Relaxed structures: MgTa on amorphous HfO2

The learned potential PET-MAD made the oxide and the electrode by melting and quenching. DFT then relaxed the atoms toward forces of 0.1 eV/Å.

A periodic stack of oxide and electrode (Hf42Mg30O84Ta29), relaxed in r2SCAN:
185
Lattice="10.5 0 0 0 10.5 0 0 0 26.9621" pbc="T T T"
O 6.998 0.366 0.024
Hf 2.76 7.296 0.012
Hf 3.003 1.553 0.222
O 4.077 3.252 0.222
Hf 6.36 2.51 0.632
O 8.38 3.059 0.729
O 1.875 5.389 0.712
Hf 5.387 9.879 0.777
O 9.753 5.243 0.942
O 4.253 6.143 0.865
Hf 6.251 6.07 0.875
O 1.122 8.054 0.93
O 6.625 8.2 1.043
O 3.801 8.662 1.213
O 9.231 8.02 1.326
O 1.847 0.297 1.362
Hf 10.427 3.332 1.434
O 4.804 1.205 1.535
Hf 0.032 9.761 1.679
O 1.961 2.832 1.759
Hf 3.456 4.4 1.813
O 5.634 4.224 2.042
Hf 0.189 6.564 2.075
O 10.227 1.541 2.48
O 7.452 6.003 2.466
O 6.932 2.042 2.716
O 8.619 9.927 2.714
Hf 7.616 8.085 2.924
O 5.71 9.739 2.87
O 0.396 4.681 3.158
O 2.215 7.211 3.208
Hf 3.908 8.487 3.237
Hf 1.924 1.216 3.27
O 3.617 2.415 3.523
Hf 7.023 4.25 3.606
O 5.458 7.27 3.646
O 0.841 9.868 3.634
Hf 5.271 1.179 3.734
O 9.455 7.19 3.7
Hf 8.541 1.153 3.752
O 3.278 4.891 3.784
O 3.485 10.378 3.975
O 8.732 3.227 4.225
O 5.683 3.344 4.728
O 1.155 2.166 4.829
O 6.874 0.632 4.935
Hf 0.112 3.819 4.908
O 7.463 8.207 4.963
Hf 2.471 6.385 5.064
O 7.195 5.553 5.196
Hf 3.775 3.53 5.292
O 9.331 0.263 5.403
O 3.65 8.05 5.362
Hf 0.365 9.347 5.536
O 0.7 7.266 5.644
Hf 8.981 6.842 5.705
Hf 5.708 7.085 5.729
O 4.287 1.488 5.863
O 1.747 4.614 5.9
O 4.263 5.544 6.069
O 9.592 4.982 6.289
Hf 7.647 9.829 6.339
Hf 3.753 10.076 6.335
O 5.657 9.058 6.559
O 1.79 10.014 6.583
O 9.305 8.602 6.699
Mg 7.582 4.302 7.038
Mg 0.659 5.158 7.634
Mg 4.91 1.863 7.929
Mg 4.043 4.963 8.087
O 4.149 0.037 8.155
Mg 5.485 9.26 8.802
Mg 8.051 1.533 8.902
Mg 7.122 6.531 8.898
Mg 0.772 2.241 9.013
Mg 2.023 7.635 9.276
Mg 8.642 9.228 9.367
Ta 6.328 3.672 9.771
Ta 9.178 4.263 10.068
Ta 1.24 4.909 10.406
Ta 3.407 2.953 10.529
Mg 4.383 6.023 10.671
Ta 9.661 6.969 11.098
Mg 5.819 0.886 11.156
Mg 1.014 9.891 11.264
Ta 6.432 8.167 11.404
Ta 7.254 5.472 11.659
Ta 3.947 9.222 11.707
Ta 0.606 2.433 11.943
Ta 8.015 2.693 11.939
Ta 1.863 7.081 12.1
Ta 5.265 3.597 12.388
Mg 8.597 10.141 12.42
Ta 2.638 4.527 12.732
Ta 3.321 1.377 12.915
Ta 10.047 4.956 13.121
Ta 4.891 6.627 13.421
Ta 7.849 7.242 13.606
Ta 10.469 7.929 13.726
Ta 5.61 9.272 13.838
Ta 0.852 0.24 14.051
Ta 6.347 1.587 14.121
Ta 2.807 8.72 14.056
Ta 9.272 2.101 14.296
Ta 7.372 4.292 14.486
Ta 1.501 2.905 14.605
Ta 1.535 5.79 15.107
Mg 4.353 4.062 15.152
Mg 8.537 9.75 15.341
Mg 3.345 0.727 15.695
Ta 9.291 6.452 15.796
Mg 6.368 6.942 16.02
Ta 9.954 3.969 16.146
Mg 0.872 8.681 16.433
Ta 7.656 1.949 16.473
Mg 3.606 7.394 16.594
Mg 5.814 9.996 16.758
Mg 0.193 1.126 16.857
Mg 2.16 3.473 17.464
Mg 5.016 2.469 17.574
Mg 7.604 4.645 17.768
Mg 0.49 6.199 18.141
Mg 8.348 8.256 18.133
Mg 2.934 10.061 18.441
Mg 9.119 2.491 19.206
Mg 6.541 0.784 19.472
O 8.146 4.208 19.731
O 0.119 6.301 20.039
O 7.863 7.886 19.997
O 2.833 0.308 20.214
Hf 1.671 1.973 20.463
O 5.616 9.733 20.511
O 5.301 1.97 20.687
Hf 8.469 6.053 20.68
O 10.257 1.738 20.774
O 2.003 3.939 20.897
Hf 6.645 3.487 21.166
O 6.702 5.464 21.358
Hf 4.345 0.369 21.609
Hf 7.096 8.87 21.598
Hf 1.085 5.728 21.664
O 9.223 9.646 21.866
O 9.666 5.215 22.099
Hf 8.877 1.083 22.236
O 2.763 1.811 22.241
O 3.173 5.861 22.342
O 7.956 2.923 22.542
O 6.929 0.185 22.619
O 8.303 7.396 22.621
Hf 3.185 3.744 22.657
O 3.326 9.184 22.745
O 5.234 3.688 22.778
O 0.98 7.386 22.762
O 5.757 7.919 22.892
Hf 10.092 8.583 23.338
O 1.24 4.279 23.427
O 10.249 2.079 23.513
Hf 9.473 3.929 23.621
Hf 3.808 7.339 23.56
O 4.656 0.635 23.69
O 0.771 10.004 24.22
O 7.555 4.974 24.285
Hf 7.114 7.024 24.269
O 8.557 0.436 24.491
Hf 2.973 10.27 24.475
Hf 6.492 0.425 24.665
O 3.465 3.856 24.676
Hf 5.524 4.132 24.727
O 5.211 6.188 24.702
O 9.067 8.079 24.978
O 10.178 5.211 25.148
O 2.439 6.321 25.2
Hf 10.366 1.12 25.3
O 3.329 8.504 25.323
O 6.551 8.952 25.333
Hf 1.593 4.593 25.432
O 1.996 1.318 25.473
O 6.184 2.294 25.451
O 4.221 0.225 26.225
Hf 8.559 4.632 26.28
O 7.602 6.637 26.353
O 0.398 2.962 26.482
O 6.449 4.42 26.64
Hf 8.233 8.848 26.592
O 9.783 10.312 26.859

A periodic stack of oxide and electrode (Hf42Mg30O84Ta29), relaxed in r2SCAN:
185
Lattice="10.5 0 0 0 10.5 0 0 0 25.5635" pbc="T T T"
O 4.794 4.041 0.213
O 0.418 9.414 0.266
Hf 0.726 0.9 0.365
O 2.709 7.917 0.422
O 8.966 7.646 0.63
O 7.056 9.385 0.581
Hf 4.165 5.987 0.657
O 9.034 0.627 0.813
Hf 3.58 2.457 0.886
Hf 7.958 4.174 0.94
O 6.715 5.734 1.014
O 2.676 0.58 1.08
Hf 0.628 7.684 1.222
O 5.271 1.084 1.406
O 1.769 3.456 1.562
O 5.037 7.745 1.583
Hf 7.078 7.654 1.639
Hf 3.841 9.467 1.635
O 9.816 4.438 1.691
O 0.493 0.702 2.475
O 3.428 5.609 2.494
O 7.564 2.88 2.567
Hf 9.025 1.296 2.733
O 4.337 2.963 2.682
O 0.836 6.267 2.848
O 2.212 8.664 2.767
O 9.962 8.506 2.88
O 7.415 0.33 3.273
Hf 0.779 4.133 3.258
Hf 5.666 1.547 3.398
O 4.564 10.169 3.442
O 7.908 5.855 3.6
O 6.977 8.217 3.552
O 9.78 2.845 3.857
Hf 0.812 9.766 3.901
Hf 2.719 6.909 3.998
O 2.162 2.915 4.205
Hf 9.726 6.917 4.178
Hf 3.965 4.12 4.289
O 6.022 3.366 4.63
Hf 8.124 3.99 4.588
O 4.761 6.043 4.586
O 9.594 0.204 4.732
O 2.145 5.247 4.906
O 10.018 5.047 4.978
O 0.827 7.916 5.05
Hf 7.587 9.687 4.979
O 2.21 0.107 5.116
Hf 6.534 6.764 5.064
O 6.146 0.617 5.397
O 3.337 8.177 5.435
Hf 4.29 9.93 5.437
O 8.547 7.848 5.526
Hf 2.456 1.956 5.922
O 5.956 8.59 5.95
O 8.037 2.546 6.106
O 7.361 5.23 6.087
O 3.845 3.485 6.301
Hf 5.555 2.319 6.401
O 0.635 2.586 6.516
Mg 0.834 4.742 6.524
Hf 9.503 1.374 6.584
Mg 1.833 8.117 6.834
O 4.005 0.881 6.938
O 8.286 10.199 6.882
Mg 9.048 8.316 7.381
Mg 7.602 5.391 8.075
Mg 5.682 7.913 8.064
Mg 3.273 5.652 8.55
Mg 7.404 10.42 8.725
Mg 4.369 0.307 8.797
Mg 0.415 6.799 9.411
Mg 0.12 9.878 9.362
Mg 6.19 3.025 9.584
Mg 2.936 8.393 9.664
Mg 9.129 2.162 10.013
Ta 8.242 7.641 10.04
Mg 3.298 3.169 10.186
Mg 0.623 4.148 10.376
Ta 5.612 5.925 10.649
Ta 5.718 8.598 10.881
Ta 8.227 5.017 10.992
Mg 8.273 10.122 11.399
Mg 5.005 0.977 11.454
Ta 2.795 6.075 11.572
Mg 0.989 1.064 11.943
Ta 0.256 8.594 12.165
Mg 7.367 2.208 12.405
Ta 4.915 3.886 12.403
Mg 3.235 9.194 12.403
Ta 10.309 6.041 12.559
Ta 7.747 7.516 12.62
Ta 2.153 3.699 12.896
Ta 9.855 3.495 13.124
Ta 4.915 6.931 13.264
Ta 7.194 4.882 13.571
Ta 6.165 9.698 13.556
Ta 9.189 0.499 13.924
Mg 3.681 1.25 14.016
Ta 2.073 7.005 14.055
Ta 1.286 9.992 14.451
Ta 3.906 4.635 14.72
Ta 9.383 8.531 14.716
Mg 6.042 2.308 15.009
Ta 1.142 2.207 15.078
Ta 4.043 8.911 15.206
Ta 9.156 5.895 15.296
Ta 6.581 7.52 15.388
Ta 8.849 2.968 15.542
Ta 1.194 4.761 15.684
Mg 7.194 10.482 16.239
Ta 6.676 4.793 16.331
Mg 1.043 7.736 16.581
Mg 9.961 0.372 16.72
Mg 3.905 6.448 16.791
Mg 2.617 0.406 16.998
Mg 3.936 3.554 17.534
Mg 8.369 7.949 17.548
Ta 0.266 2.956 17.715
Mg 5.256 8.956 17.872
Ta 8.943 5.118 18.044
Ta 8.032 2.679 18.137
O 1.18 0.638 18.594
O 1.454 7.572 18.551
O 3.639 5.439 18.708
Hf 1.575 5.568 18.925
O 9.235 8.958 19.027
O 3.824 2.295 19.138
Hf 0.715 9.203 19.42
O 1.172 3.349 19.523
O 4.765 8.061 19.631
O 10.232 5.645 19.784
Hf 5.248 6.021 19.759
O 7.552 1.988 20.019
Hf 2.184 1.618 20.07
Hf 8.124 10.359 20.133
O 5.886 0.048 20.191
O 5.766 4.094 20.294
Hf 5.488 2.073 20.419
Hf 8.851 7.149 20.519
O 2.205 9.9 20.732
Hf 4.29 9.537 20.845
O 10 0.07 21.016
O 6.96 6.311 21.024
O 0.19 8.082 21.031
O 1.933 5.294 21.069
O 7.705 8.749 21.182
Hf 0.248 4.197 21.42
Hf 7.482 4.2 21.437
O 3.885 1.174 21.46
O 4.421 6.206 21.625
O 1.432 2.322 21.852
O 9.188 5.676 22.084
O 9.085 3.056 22.236
O 6.356 2.552 22.306
Hf 0.571 9.531 22.467
O 4.842 8.844 22.597
Hf 6.034 7.085 22.747
Hf 2.769 5.65 22.889
O 3.755 3.731 22.983
O 2.071 7.591 22.98
Hf 2.862 1.837 23.192
O 6.582 5.051 23.165
O 0.89 4.629 23.315
O 2.317 10.3 23.502
O 9.893 8.385 23.58
O 7.653 0.287 23.938
O 10.218 0.47 23.923
Hf 8.822 2.017 23.926
Hf 5.534 3.537 23.918
Hf 9.232 6.455 24.02
O 7.52 7.515 23.997
Hf 3.342 8.582 24.125
O 4.53 6.773 24.211
O 4.58 1.691 24.46
O 8.888 4.651 24.782
O 2.017 2.39 24.916
O 7.15 2.631 25.124
O 2.631 5.248 25.104
Hf 8.88 9.445 25.062
Hf 6.108 0.485 25.261
O 0.353 6.338 25.344
O 4.608 9.669 25.274
O 10.106 2.587 25.357
Hf 0.772 4.321 25.426

A periodic stack of oxide and electrode (Hf42Mg30O84Ta29), relaxed in r2SCAN:
185
Lattice="10.5 0 0 0 10.5 0 0 0 26.4234" pbc="T T T"
Hf 5.807 2.105 0.012
Hf 3.423 9.54 0.006
Hf 8.417 4.853 0.25
Hf 8.806 9.518 0.169
Hf 5.82 7.077 0.327
O 2.098 0.565 0.575
O 7.032 8.805 0.778
O 4.613 0.633 0.91
O 7.249 0.957 0.93
O 1.838 5.777 1.016
O 9.952 8.028 0.976
O 4.94 3.486 1.129
O 1.97 8.418 1.143
O 2.308 3.164 1.268
O 7.299 6.1 1.418
O 4.419 5.886 1.535
O 4.526 8.416 1.463
O 10.494 2.381 1.739
O 9.858 5.234 1.704
O 7.951 3.537 1.804
O 9.349 10.254 1.964
Hf 5.97 10.053 2.248
Hf 8.595 1.705 2.349
Hf 2.988 7.123 2.341
Hf 2.921 1.226 2.516
Hf 0.898 4.178 2.457
Hf 0.14 8.747 2.774
Hf 4.735 4.392 2.967
O 1.458 10.378 3.09
Hf 8.387 5.516 3.249
O 6.921 1.024 3.379
O 2.598 4.987 3.41
O 4.177 10.362 3.361
O 1.327 7.258 3.527
O 4.166 2.61 3.604
O 9.175 7.364 3.564
O 6.457 4.95 3.782
O 1.755 2.231 3.979
O 6.37 9.121 3.979
O 9.817 4.141 4.053
O 3.783 7.5 4.16
O 9.314 1.368 4.305
O 10.137 9.414 4.7
Hf 0.914 0.48 4.971
Hf 7.557 0.081 5.087
O 4.295 4.882 5.133
Hf 4.495 9.161 5.174
Hf 3.03 3.268 5.308
O 8.12 5.953 5.349
Hf 2.265 6.382 5.289
Hf 9.377 7.625 5.625
Hf 9.384 2.956 5.713
O 2.522 10.022 5.689
Hf 6.103 5.623 5.807
O 5.743 0.166 6.046
O 1.755 4.594 6.126
O 0.792 7.361 6.194
O 5.609 7.581 6.176
O 7.802 1.778 6.298
O 0.504 2.067 6.283
O 8.126 9.023 6.262
O 3.871 2.323 6.797
O 6.249 3.924 6.855
Hf 5.893 1.947 7.195
Mg 1.891 8.843 7.292
Mg 6.886 8.277 7.568
Mg 0.871 3.903 7.915
Mg 4.226 7.126 7.868
Mg 9.039 5.717 8.557
Mg 3.236 2.174 8.728
Mg 5.823 4.678 8.707
Mg 8.661 2.996 9.121
Mg 0.505 0.729 9.307
Mg 4.84 9.656 9.513
Mg 7.875 10.452 9.486
Mg 10.176 8.326 9.747
Mg 1.534 5.956 10.243
Ta 5.899 1.855 10.323
Mg 7.261 7.295 10.333
Ta 0.907 3.098 10.986
Mg 3.83 3.915 11.14
Ta 3.352 0.978 11.308
Ta 6.828 4.28 11.294
Mg 4.692 6.605 11.635
Ta 8.474 2.014 11.701
Ta 9.448 5.111 11.723
Mg 2.535 8.469 11.753
Mg 8.377 9.457 12.171
Mg 0.518 0.319 12.321
Ta 5.634 9.717 12.557
Ta 10.34 7.482 12.673
Ta 1.851 5.501 13.104
Ta 7.236 6.56 13.114
Ta 5.424 1.974 13.152
Ta 2.5 2.639 13.322
Ta 10.313 3.081 13.598
Ta 7.644 3.815 13.83
Ta 3.239 10.358 13.822
Ta 4.671 4.597 14.168
Ta 8.059 0.995 14.296
Ta 4.905 7.776 14.425
Ta 9.625 5.767 14.709
Ta 1.315 7.915 14.757
Ta 8.075 8.35 14.978
Mg 0.628 0.709 15.213
Ta 5.738 10.348 15.358
Ta 3.751 2.054 15.614
Ta 1.534 4.196 15.583
Ta 6.751 5.617 15.752
Ta 3.297 6.348 15.883
Ta 6.406 2.581 16.077
Ta 9.074 3.245 16.189
Ta 3.083 9.373 16.277
Mg 8.099 0.134 17.047
Mg 0.125 8.96 17.211
Mg 5.833 8.053 17.268
Mg 8.899 6.424 17.486
Mg 1.497 1.863 17.63
Mg 4.013 4.156 17.734
Mg 4.976 0.785 18.011
Mg 7.105 4.211 18.479
Mg 2.544 7.427 18.519
Mg 9.169 1.881 19.199
O 0.596 7.959 19.432
O 1.633 1.411 19.544
Hf 1.387 9.832 19.918
O 4.012 3.799 19.984
O 3.172 8.863 19.953
O 4.778 0.835 20.055
O 7.788 1.021 20.403
O 7.136 3.78 20.447
O 9.14 5.743 20.421
O 7 8.811 20.353
Hf 3.156 2.092 20.634
Hf 7.328 6.874 20.703
Hf 4.979 9.245 20.723
O 9.885 2.817 20.787
O 5.279 7.024 20.796
O 10.161 10.444 20.905
Hf 3.919 5.521 20.987
O 2.033 5.933 21.06
Hf 0.304 6.904 21.133
Hf 6.292 2.038 21.215
O 2.216 0.358 21.666
Hf 8.747 4.173 21.697
Hf 8.265 9.93 21.655
O 8.945 7.909 21.817
O 6.271 0.067 22.115
Hf 0.301 1.534 22.116
O 1.992 2.873 22.219
O 1.142 8.39 22.214
O 4.477 2.067 22.306
O 7.351 5.772 22.605
O 4.211 9.054 22.615
O 4.605 4.936 22.72
O 7.22 3.042 22.916
O 10.085 5.718 22.864
O 9.022 0.737 23.051
O 9.867 3.125 23.271
Hf 2.307 9.537 23.264
O 7.367 8.746 23.666
Hf 3.15 2.103 23.809
Hf 8.637 7.158 23.861
O 1.344 0.89 23.971
Hf 6.042 4.758 24.042
Hf 5.697 9.834 23.967
Hf 0.434 4.588 24.365
Hf 8.45 2.054 24.479
O 3.81 0.269 24.587
O 6.654 0.946 24.804
O 4.518 3.105 24.99
O 1.959 5.772 24.965
O 9.748 8.433 24.984
O 1.911 3.221 25.14
O 2.108 8.63 25.079
O 7.28 6.228 25.189
O 9.838 5.928 25.426
O 5.018 8.558 25.414
O 7.178 3.522 25.523
O 4.851 5.653 25.497
O 9.809 3.41 25.711
O 9.557 0.829 25.816
Hf 0.879 7.309 26.075
Hf 3.273 4.589 26.31
Hf 0.763 1.891 26.361
